Relaxed crystal structures

Sc7Ir2Te2 (Imm2), relaxed in PBEsol:
{"group": "Imm2", "cell": {"a": 3.727, "b": 14.435, "c": 8.724}, "sites": [["Sc", "2a", 0, 0, 0], ["Sc", "4d", 0, 0.132, 0.4161], ["Sc", "4d", 0, 0.3149, 0.6335], ["Sc", "4d", 0, 0.3529, 0.2651], ["Ir", "4d", 0, 0.2357, 0.9368], ["Te", "2a", 0, 0, 0.6646], ["Te", "2b", 0, 0.5, 0.7636]]}
